Relaxed surfaces of Zr3Ge (P42/n)

Miller indices refer to the conventional cell with roughly a = 11.1 Å, c = 5.5 Å. A slab's termination, or an adsorbate's site, needn't be the most stable one. Unless it was free, the lattice is the bulk crystal's, which may come from another functional.

A (110) slab (16 Ge and 48 Zr atoms), relaxed in r2SCAN:
64
Lattice="5.4751 0 0 0 15.7096 0 0 0 29.0709" pbc="T T F"
Zr 4.192 3.62 7.761
Zr 2.886 6.513 7.838
Zr 1.283 11.475 7.761
Zr 2.589 14.367 7.838
Ge 0.152 5.965 7.872
Ge 5.323 13.819 7.872
Zr 0.107 0.884 8.094
Zr 5.369 8.739 8.094
Ge 2.868 1.309 8.513
Ge 2.607 9.164 8.513
Zr 1.52 3.8 9.14
Zr 3.955 11.655 9.14
Zr 1.342 7.1 10.33
Zr 4.133 14.955 10.33
Zr 4.212 5.377 10.426
Zr 1.263 13.232 10.426
Zr 4.279 2.462 10.773
Zr 1.196 10.316 10.773
Zr 1.421 0.797 10.873
Zr 4.054 8.652 10.873
Zr 1.511 4.131 12.115
Zr 3.964 11.986 12.115
Ge 2.901 6.591 12.599
Ge 2.574 14.446 12.599
Ge 0.203 1.931 13.246
Zr 0.12 6.98 13.238
Ge 5.272 9.786 13.246
Zr 5.355 14.835 13.238
Zr 2.891 1.318 13.661
Zr 4.151 4.209 13.698
Zr 2.584 9.173 13.661
Zr 1.324 12.064 13.698
Zr 1.324 3.646 15.373
Zr 2.584 6.536 15.41
Zr 4.151 11.5 15.373
Zr 2.891 14.391 15.41
Zr 5.355 0.874 15.833
Ge 5.272 5.924 15.825
Zr 0.12 8.729 15.833
Ge 0.203 13.779 15.825
Ge 2.574 1.263 16.472
Ge 2.901 9.118 16.472
Zr 3.964 3.724 16.956
Zr 1.511 11.579 16.956
Zr 4.054 7.058 18.198
Zr 1.421 14.912 18.198
Zr 1.196 5.393 18.298
Zr 4.279 13.248 18.298
Zr 1.263 2.478 18.645
Zr 4.212 10.333 18.645
Zr 4.133 0.755 18.741
Zr 1.342 8.609 18.741
Zr 3.955 4.055 19.931
Zr 1.52 11.91 19.931
Ge 2.607 6.546 20.558
Ge 2.868 14.4 20.558
Zr 5.369 6.971 20.977
Zr 0.107 14.825 20.977
Zr 2.589 1.342 21.233
Ge 5.323 1.89 21.199
Zr 2.886 9.197 21.233
Ge 0.152 9.745 21.199
Zr 1.283 4.235 21.31
Zr 4.192 12.09 21.31

A (110) slab with H added as an adsorbate (32 Ge, 1 H and 96 Zr atoms), relaxed in r2SCAN with the first 64 atoms held:
129
Lattice="10.9503 0 0 0 15.7096 0 0 0 29.0709" pbc="T T F"
Zr 4.192 3.62 6.511
Zr 9.667 3.62 6.511
Zr 1.283 11.475 6.511
Zr 6.758 11.475 6.511
Ge 0.152 5.965 6.622
Ge 5.627 5.965 6.622
Zr 2.886 6.513 6.588
Zr 8.361 6.513 6.588
Ge 5.323 13.819 6.622
Ge 10.798 13.819 6.622
Zr 2.589 14.367 6.588
Zr 8.064 14.367 6.588
Zr 0.107 0.884 6.844
Zr 5.582 0.884 6.844
Zr 5.369 8.739 6.844
Zr 10.844 8.739 6.844
Ge 2.868 1.309 7.263
Ge 8.343 1.309 7.263
Ge 2.607 9.164 7.263
Ge 8.082 9.164 7.263
Zr 1.52 3.8 7.89
Zr 6.995 3.8 7.89
Zr 3.955 11.655 7.89
Zr 9.43 11.655 7.89
Zr 1.342 7.1 9.08
Zr 6.817 7.1 9.08
Zr 4.133 14.955 9.08
Zr 9.608 14.955 9.08
Zr 4.212 5.377 9.176
Zr 9.688 5.377 9.176
Zr 1.263 13.232 9.176
Zr 6.738 13.232 9.176
Zr 4.279 2.462 9.523
Zr 9.754 2.462 9.523
Zr 1.196 10.316 9.523
Zr 6.672 10.316 9.523
Zr 1.421 0.797 9.623
Zr 6.897 0.797 9.623
Zr 4.054 8.652 9.623
Zr 9.529 8.652 9.623
Zr 1.511 4.131 10.865
Zr 6.987 4.131 10.865
Zr 3.964 11.986 10.865
Zr 9.439 11.986 10.865
Ge 2.901 6.591 11.349
Ge 8.376 6.591 11.349
Ge 2.574 14.446 11.349
Ge 8.05 14.446 11.349
Ge 0.203 1.931 11.996
Ge 5.678 1.931 11.996
Zr 0.12 6.98 11.988
Zr 5.595 6.98 11.988
Ge 5.272 9.786 11.996
Ge 10.747 9.786 11.996
Zr 5.355 14.835 11.988
Zr 10.83 14.835 11.988
Zr 2.891 1.318 12.411
Zr 8.367 1.318 12.411
Zr 4.151 4.209 12.448
Zr 9.626 4.209 12.448
Zr 2.584 9.173 12.411
Zr 8.059 9.173 12.411
Zr 1.324 12.064 12.448
Zr 6.799 12.064 12.448
Zr 1.329 3.646 14.121
Zr 6.796 3.644 14.127
Zr 4.15 11.501 14.123
Zr 9.624 11.5 14.122
Zr 2.583 6.536 14.16
Zr 8.055 6.534 14.159
Zr 2.893 14.393 14.161
Zr 8.368 14.389 14.16
Zr 5.356 0.876 14.585
Zr 10.833 0.87 14.579
Ge 5.271 5.923 14.578
Ge 10.746 5.925 14.57
Zr 0.118 8.729 14.583
Zr 5.593 8.728 14.58
Ge 0.205 13.776 14.575
Ge 5.679 13.78 14.575
Ge 2.582 1.267 15.222
Ge 8.05 1.263 15.225
Ge 2.899 9.117 15.224
Ge 8.371 9.118 15.219
Zr 3.969 3.727 15.713
Zr 9.452 3.715 15.696
Zr 1.513 11.579 15.705
Zr 6.985 11.578 15.702
Zr 4.045 7.049 16.948
Zr 9.525 7.063 16.942
Zr 1.426 14.918 16.947
Zr 6.898 14.913 16.948
Zr 1.194 5.394 17.035
Zr 9.752 13.238 17.04
Zr 4.276 13.251 17.046
Zr 6.647 5.389 17.066
Zr 1.263 2.477 17.384
Zr 6.761 2.481 17.421
Zr 4.206 10.33 17.401
Zr 9.675 10.329 17.395
Zr 9.617 0.739 17.478
Zr 4.139 0.77 17.501
Zr 1.339 8.613 17.492
Zr 6.812 8.604 17.486
Zr 9.461 4.056 18.622
Zr 1.524 11.905 18.685
Zr 6.993 11.912 18.676
Zr 3.972 4.085 18.78
Ge 8.066 6.547 19.291
Ge 2.563 6.565 19.296
Ge 2.872 14.409 19.306
Ge 8.35 14.384 19.303
Zr 5.335 6.966 19.731
Zr 10.814 6.968 19.726
Zr 0.114 14.813 19.72
Zr 5.584 14.823 19.731
Ge 10.803 1.875 19.916
Ge 0.139 9.738 19.949
Ge 5.616 9.753 19.942
Zr 8.086 1.31 19.987
Zr 2.597 1.361 19.981
Ge 5.35 1.892 19.978
Zr 2.875 9.207 19.994
Zr 8.344 9.195 19.985
Zr 1.239 4.236 20.052
Zr 6.836 4.216 20.097
Zr 4.191 12.102 20.061
Zr 9.664 12.085 20.06
H 4.979 5.024 20.391

A (110) slab with H added as an adsorbate (32 Ge, 1 H and 96 Zr atoms), relaxed in r2SCAN with the first 64 atoms held:
129
Lattice="10.9503 0 0 0 15.7096 0 0 0 29.0709" pbc="T T F"
Zr 4.192 3.62 6.511
Zr 9.667 3.62 6.511
Zr 1.283 11.475 6.511
Zr 6.758 11.475 6.511
Ge 0.152 5.965 6.622
Ge 5.627 5.965 6.622
Zr 2.886 6.513 6.588
Zr 8.361 6.513 6.588
Ge 5.323 13.819 6.622
Ge 10.798 13.819 6.622
Zr 2.589 14.367 6.588
Zr 8.064 14.367 6.588
Zr 0.107 0.884 6.844
Zr 5.582 0.884 6.844
Zr 5.369 8.739 6.844
Zr 10.844 8.739 6.844
Ge 2.868 1.309 7.263
Ge 8.343 1.309 7.263
Ge 2.607 9.164 7.263
Ge 8.082 9.164 7.263
Zr 1.52 3.8 7.89
Zr 6.995 3.8 7.89
Zr 3.955 11.655 7.89
Zr 9.43 11.655 7.89
Zr 1.342 7.1 9.08
Zr 6.817 7.1 9.08
Zr 4.133 14.955 9.08
Zr 9.608 14.955 9.08
Zr 4.212 5.377 9.176
Zr 9.688 5.377 9.176
Zr 1.263 13.232 9.176
Zr 6.738 13.232 9.176
Zr 4.279 2.462 9.523
Zr 9.754 2.462 9.523
Zr 1.196 10.316 9.523
Zr 6.672 10.316 9.523
Zr 1.421 0.797 9.623
Zr 6.897 0.797 9.623
Zr 4.054 8.652 9.623
Zr 9.529 8.652 9.623
Zr 1.511 4.131 10.865
Zr 6.987 4.131 10.865
Zr 3.964 11.986 10.865
Zr 9.439 11.986 10.865
Ge 2.901 6.591 11.349
Ge 8.376 6.591 11.349
Ge 2.574 14.446 11.349
Ge 8.05 14.446 11.349
Ge 0.203 1.931 11.996
Ge 5.678 1.931 11.996
Zr 0.12 6.98 11.988
Zr 5.595 6.98 11.988
Ge 5.272 9.786 11.996
Ge 10.747 9.786 11.996
Zr 5.355 14.835 11.988
Zr 10.83 14.835 11.988
Zr 2.891 1.318 12.411
Zr 8.367 1.318 12.411
Zr 4.151 4.209 12.448
Zr 9.626 4.209 12.448
Zr 2.584 9.173 12.411
Zr 8.059 9.173 12.411
Zr 1.324 12.064 12.448
Zr 6.799 12.064 12.448
Zr 1.323 3.647 14.121
Zr 6.802 3.646 14.122
Zr 4.15 11.499 14.121
Zr 9.625 11.501 14.12
Zr 2.582 6.537 14.16
Zr 8.057 6.541 14.16
Zr 2.892 14.391 14.163
Zr 8.366 14.391 14.16
Zr 5.353 0.877 14.582
Zr 10.825 0.872 14.587
Ge 5.272 5.923 14.574
Ge 10.746 5.924 14.574
Zr 0.119 8.73 14.582
Zr 5.595 8.728 14.581
Ge 0.202 13.779 14.578
Ge 5.676 13.778 14.569
Ge 2.569 1.263 15.222
Ge 8.05 1.265 15.224
Ge 2.899 9.119 15.219
Ge 8.377 9.125 15.224
Zr 3.963 3.724 15.703
Zr 9.439 3.724 15.705
Zr 1.51 11.578 15.705
Zr 6.986 11.585 15.708
Zr 4.05 7.055 16.946
Zr 9.525 7.06 16.945
Zr 6.89 14.907 16.934
Zr 1.2 5.391 17.04
Zr 6.674 5.394 17.043
Zr 4.264 13.242 17.04
Zr 9.747 13.248 17.048
Zr 1.407 14.91 16.963
Zr 1.243 2.477 17.386
Zr 6.73 2.471 17.391
Zr 4.207 10.326 17.394
Zr 9.679 10.337 17.401
Zr 9.599 0.738 17.501
Zr 4.121 0.755 17.489
Zr 1.346 8.606 17.486
Zr 6.822 8.623 17.491
Zr 9.417 4.045 18.677
Zr 3.943 4.05 18.68
Zr 1.569 11.888 18.665
Zr 6.988 11.917 18.683
Ge 2.603 6.545 19.308
Ge 8.08 6.545 19.307
Ge 2.865 14.396 19.303
Ge 8.342 14.389 19.275
Zr 5.364 6.971 19.719
Zr 10.84 6.972 19.718
Zr 5.593 14.822 19.712
Ge 5.317 1.887 19.941
Ge 10.791 1.875 19.933
Ge 0.145 9.744 19.936
Ge 5.622 9.747 19.943
Zr 0.125 14.802 19.899
Zr 2.576 1.344 19.971
Zr 8.055 1.325 19.988
Zr 2.879 9.199 19.996
Zr 8.35 9.194 20.011
Zr 1.271 4.231 20.052
Zr 6.755 4.23 20.053
Zr 4.189 12.092 20.06
Zr 9.756 12.138 20.139
H 10.464 13.598 21.376
